Relaxed structures: In0.5Ga0.5As/In0.1875Al0.0625Ga0.75As on In0.25Al0.75As(001)

Each layer is strained to the substrate's lattice, and an alloy is one quasirandom cell.

Bulk In0.1875Al0.0625Ga0.75As, strained in its (001) plane (1 Al, 16 As, 12 Ga and 3 In atoms), relaxed in r2SCAN+rVV10:
32
Lattice="8.1614 0 0 0 8.1614 0 0 0 11.3943" pbc="T T T"
In 0.02 0.012 0.691
Ga 4.062 0.017 0.698
Ga 0.02 4.062 0.675
Ga 4.068 4.066 0.689
As 6.116 3.994 2.028
As 6.027 0.095 2.136
As 2.057 4.08 2.111
As 2.134 8.158 2.219
Ga 2.073 2.071 3.559
Ga 6.083 2.079 3.552
Ga 2.084 6.088 3.566
In 6.092 6.092 3.561
As 8.157 2.135 4.897
As 4.079 2.057 5.012
As 0.1 6.026 4.984
As 3.995 6.115 5.096
In 0.012 0.02 6.427
Ga 4.061 0.02 6.448
Al 0.016 4.062 6.42
Ga 4.064 4.068 6.438
As 2.05 4.064 7.832
As 6.109 4.08 7.807
As 2.126 0.008 7.941
As 6.03 -0.001 7.915
Ga 2.072 2.071 9.259
Ga 6.082 2.073 9.255
Ga 2.074 6.083 9.263
Ga 6.085 6.086 9.259
As 0.008 2.127 10.576
As 8.16 6.03 10.601
As 4.064 2.053 10.684
As 4.08 6.109 10.709

A superlattice of the two layers (1 Al, 48 As, 30 Ga and 17 In atoms), relaxed in r2SCAN:
96
Lattice="8.1614 0 0 0 8.1614 0 0 0 34.981" pbc="T T T"
Ga 4.078 0.005 0.704
In 8.159 0.012 0.745
Ga 0.001 4.076 0.681
Ga 4.075 4.077 0.726
As 2.029 4.052 2.066
As 6.126 4.153 2.1
As 2.158 0.029 2.184
As 6.001 8.077 2.218
Ga 6.078 6.076 3.638
In 2.085 2.083 3.749
In 6.083 2.073 3.694
In 2.073 6.082 3.688
As 8.038 6.118 5.092
As 4.196 6.01 5.215
As 8.15 2.031 5.252
As 4.101 2.148 5.376
Ga 4.126 4.127 6.782
In 8.118 4.125 6.769
In 4.12 8.114 6.777
In 8.109 8.105 6.775
As 2.143 4.188 8.206
As 6.018 4.088 8.329
As 2.033 8.049 8.321
As 6.115 0.002 8.444
In 2.072 2.072 9.748
Ga 2.077 6.082 9.743
Ga 6.079 2.078 9.768
Ga 6.088 6.091 9.753
As 8.16 6.011 11.074
As 8.053 2.153 11.191
As 4.087 6.123 11.184
As 4.182 2.032 11.302
Ga 4.114 4.119 12.611
Ga 8.113 4.127 12.624
Ga 4.127 8.116 12.648
In 8.12 8.122 12.605
As 2.046 4.102 13.919
As 2.129 8.146 14.03
As 6.096 4.193 14.07
As 6.039 8.043 14.18
In 2.08 2.081 15.541
In 6.084 2.072 15.601
In 2.072 6.085 15.604
Ga 6.079 6.082 15.646
As 0.029 2.137 17.109
As 8.074 6.021 17.074
As 4.052 2.042 17.222
As 4.158 6.113 17.188
Ga 4.078 0.002 18.593
Ga 0.007 4.077 18.568
Ga 4.08 4.076 18.574
In 0.013 8.157 18.57
As 6.114 3.993 19.93
As 6.035 0.098 20.036
As 2.058 4.102 19.988
As 2.134 8.142 20.095
Ga 2.076 2.073 21.422
Ga 6.087 2.08 21.448
Ga 2.085 6.09 21.461
In 6.094 6.093 21.457
As 0.006 2.138 22.778
As 4.075 2.057 22.892
As 0.102 6.027 22.876
As 3.996 6.117 22.985
In 0.015 0.026 24.308
Ga 4.06 0.022 24.333
Al 0.02 4.061 24.303
Ga 4.064 4.067 24.32
As 2.051 4.065 25.712
As 6.112 4.078 25.685
As 2.126 0.01 25.822
As 6.032 0.001 25.793
Ga 2.074 2.072 27.136
Ga 6.085 2.073 27.132
Ga 2.075 6.085 27.14
Ga 6.087 6.087 27.136
As 0.011 2.126 28.449
As 0.002 6.032 28.478
As 4.066 2.055 28.558
As 4.08 6.111 28.586
Ga 0.025 4.06 29.94
In 0.025 0.015 29.961
Ga 4.062 0.022 29.966
Ga 4.069 4.065 29.958
As 6.121 3.994 31.288
As 6.028 0.1 31.397
As 2.056 4.073 31.382
As 2.136 0.004 31.492
Ga 2.075 2.073 32.848
Ga 6.089 2.083 32.811
Ga 2.082 6.086 32.823
In 6.096 6.093 32.815
As 8.143 2.121 34.177
As 0.1 6.046 34.237
As 4.101 2.063 34.281
As 3.995 6.105 34.339
